Monoclinic V2WSi3Ge3 from first principles

V2WSi3Ge3 was derived from V2WSi6 (C222; itself a constructed crystal) by replacing 50% of the Si by Ge in an ordered pattern.

Structure relaxed by r2SCAN in our DFT code. Relaxed separately: the hybrid HSE06 (our DFT code), PBEsol (our DFT code) and the machine-learned potential MACE-MPA-0.

Computing times, on virtual CPUs of a shared AMD EPYC server
Method | k-points | One run
r2SCAN (our DFT code) | 8×8×5 | 1.7 min on 1 CPU
r2SCAN (GPAW) | 8×8×5 | not given
PBEsol (our DFT code) | 8×8×5 | 70 s on 1 CPU
SCAN (GPAW) | 8×8×5 | not given
HSE06 (our DFT code) | 8×8×5 | 1.9 min on 6 CPUs
MACE-MPA-0 | n/a | under 1 s on 1 CPU
One run is the wall time to compute the 9-atom cell from scratch, at fixed geometry with those k-points, plus any analysis of its bands, orbitals and charges, which differs between methods.

HSE06 tends to make a metal's bands too wide and its moments too large, so a GGA is often nearer to measurement. The density of states is a broadened average over interpolated bands, and can be 20% or more from the value at the Fermi level itself.

The crystal is monoclinic (C2). Its primitive cell in fractional coordinates:
a, b, c = 4.687, 4.687, 6.481 Å; α, β, γ = 89.91°, 89.91°, 119.89°
Ge 0.666 0.334 0
Ge 0.1753 0.3418 0.3381
Ge 0.6582 0.8247 0.6619
Si 0.3348 0.6652 0
Si 0.8264 0.6595 0.3369
Si 0.3405 0.1736 0.6631
V 0.0015 0.5046 0.6676
V 0.4954 0.9985 0.3324
W 0.0019 0.9981 0

At 0 K, MACE-MPA-0 finds no imaginary vibration in a supercell of 72 atoms. Its r2SCAN energy of mixing from V2WSi6 and V2WGe6 in the C222 structure is +36 meV/atom.

Property | r2SCAN | HSE06 | PBEsol | MACE-MPA-0
Formation energy (eV/atom) | −0.180 | −0.247 | −0.325 | −0.243
Volume per atom (Å³) | 13.71 | 13.57 | 13.60 | 13.78
Bulk modulus (GPa) | n/a | n/a | n/a | 200
Density of states within 0.4 eV of E_F (states/eV per atom) | 0.41 | 0.29 | 0.44 | n/a

It has no band gap in r2SCAN, and the states at the Fermi level are mainly V d. It has none in HSE06 either.